Relaxed structures: P-3m1 HfTe2(0001) on Fm-3m Na2Te(111)

7 cells of HfTe2(0001) on 4 of Na2Te(111), with [1-540] along [10-1]; the film is strained by −2.6% and −2.6% in the plane and +2.1% along its normal. The learned potential PET-MAD placed the film on the substrate, for up to three pairs of terminations. DFT then relaxed up to 6 Å on each side of the interface, with the rest of the substrate held and the rest of the film rigid, and the same atoms of each slab alone.

The interface (14 Hf, 40 Na and 48 Te atoms), relaxed in r2SCAN+rVV10:
102
Lattice="10.2155 0 0 -5.1078 8.8469 0 0 0 46.08" pbc="T T F"
Na 2.556 1.477 7.019
Na 7.664 1.477 7.019
Na 0.002 5.901 7.019
Na 5.11 5.901 7.019
Te 0.004 2.951 7.888
Te 5.112 2.951 7.888
Te -2.55 7.375 7.888
Te 2.558 7.375 7.888
Na 0.007 0.006 8.989
Na 5.115 0.006 8.989
Na -2.547 4.429 8.989
Na 2.561 4.429 8.989
Na -0.004 2.945 11.051
Na 5.103 2.945 11.051
Na -2.558 7.369 11.051
Na 2.549 7.369 11.051
Te 0 0 12.1
Te 5.108 0 12.1
Te -2.554 4.423 12.1
Te 2.554 4.423 12.1
Na 2.554 1.474 13.142
Na 7.662 1.474 13.142
Na 0 5.898 13.142
Na 5.108 5.898 13.142
Na 0 0 15.227
Na 5.108 0 15.227
Na -2.554 4.423 15.227
Na 2.554 4.423 15.227
Te 2.554 1.474 16.27
Te 7.662 1.474 16.27
Te 0 5.898 16.27
Te 5.108 5.898 16.27
Na 0 2.949 17.313
Na 5.108 2.949 17.313
Na -2.554 7.372 17.313
Na 2.554 7.372 17.313
Na 2.554 1.474 19.398
Na 7.662 1.474 19.398
Na 0 5.898 19.398
Na 5.108 5.898 19.398
Te 0 2.949 20.441
Te 5.108 2.949 20.441
Te -2.554 7.372 20.441
Te 2.554 7.372 20.441
Na 5.108 0.004 21.497
Na 10.214 0 21.492
Na 2.553 4.423 21.505
Na 7.66 4.422 21.512
Na -0.027 2.964 23.578
Na 5.118 2.971 23.583
Na -2.554 7.35 23.575
Na 2.539 7.372 23.57
Te 5.106 0.012 24.635
Te 2.54 4.438 24.646
Te 5.09 8.839 24.626
Te -2.553 4.426 24.671
Na 2.53 1.476 25.47
Na 5.119 5.905 25.645
Na 7.652 1.472 25.685
Na -0.006 5.919 25.667
Te -2.903 6.788 28.549
Te 9.507 0.463 28.561
Te 2.939 1.736 28.587
Te 6.572 3.006 28.56
Te 0.01 4.245 28.562
Te 3.643 5.517 28.57
Te 0.741 8.055 28.559
Hf 7.316 0.884 30.352
Hf 0.734 2.148 30.364
Hf 4.4 3.424 30.37
Hf -2.177 4.681 30.356
Hf 1.474 5.953 30.361
Hf 5.121 7.218 30.354
Hf -1.434 8.463 30.361
Te 1.479 0.05 32.145
Te 5.127 1.313 32.146
Te -1.448 2.583 32.148
Te 2.203 3.845 32.143
Te 5.859 5.114 32.146
Te -0.715 6.366 32.149
Te 2.937 7.635 32.152
Te 9.501 0.468 35.422
Te 2.933 1.732 35.422
Te 6.582 2.995 35.422
Te 0.015 4.259 35.422
Te 3.663 5.523 35.422
Te -2.904 6.787 35.422
Te 0.744 8.051 35.422
Hf 7.315 0.883 37.217
Hf 0.747 2.147 37.217
Hf 4.396 3.411 37.217
Hf -2.171 4.675 37.217
Hf 1.477 5.939 37.217
Hf 5.126 7.202 37.217
Hf -1.441 8.466 37.217
Te 1.476 0.049 39.013
Te 5.125 1.313 39.013
Te -1.442 2.577 39.013
Te 2.206 3.841 39.013
Te 5.854 5.104 39.013
Te -0.713 6.368 39.013
Te 2.936 7.632 39.013

The strained slab of P-3m1 HfTe2(0001) alone (14 Hf and 28 Te atoms), relaxed in r2SCAN+rVV10:
42
Lattice="10.2155 0 0 -5.1078 8.8469 0 0 0 24" pbc="T T F"
Te 9.496 0.469 6.749
Te 2.929 1.732 6.749
Te 6.576 2.997 6.748
Te 3.657 5.524 6.75
Te -2.909 6.788 6.75
Te 0.738 8.053 6.75
Te 0.011 4.26 6.75
Hf 7.311 0.884 8.546
Hf 0.743 2.148 8.546
Hf 4.391 3.411 8.545
Hf -2.176 4.676 8.546
Hf 1.473 5.939 8.545
Hf 5.122 7.204 8.546
Hf -1.446 8.467 8.546
Te 1.471 0.049 10.341
Te 5.121 1.314 10.34
Te -1.446 2.577 10.341
Te 2.202 3.84 10.34
Te 5.849 5.104 10.339
Te -0.717 6.368 10.341
Te 2.932 7.632 10.341
Te 9.505 0.469 13.661
Te 2.938 1.733 13.661
Te 6.586 2.997 13.661
Te 0.019 4.261 13.661
Te 3.667 5.525 13.661
Te -2.9 6.789 13.661
Te 0.749 8.052 13.661
Hf 7.319 0.885 15.456
Hf 0.752 2.149 15.456
Hf 4.4 3.413 15.456
Hf -2.167 4.676 15.456
Hf 1.482 5.94 15.456
Hf 5.13 7.204 15.456
Hf -1.437 8.468 15.456
Te 1.481 0.051 17.252
Te 5.129 1.314 17.252
Te -1.438 2.578 17.252
Te 2.21 3.842 17.252
Te 5.859 5.106 17.252
Te -0.708 6.37 17.252
Te 2.94 7.634 17.252
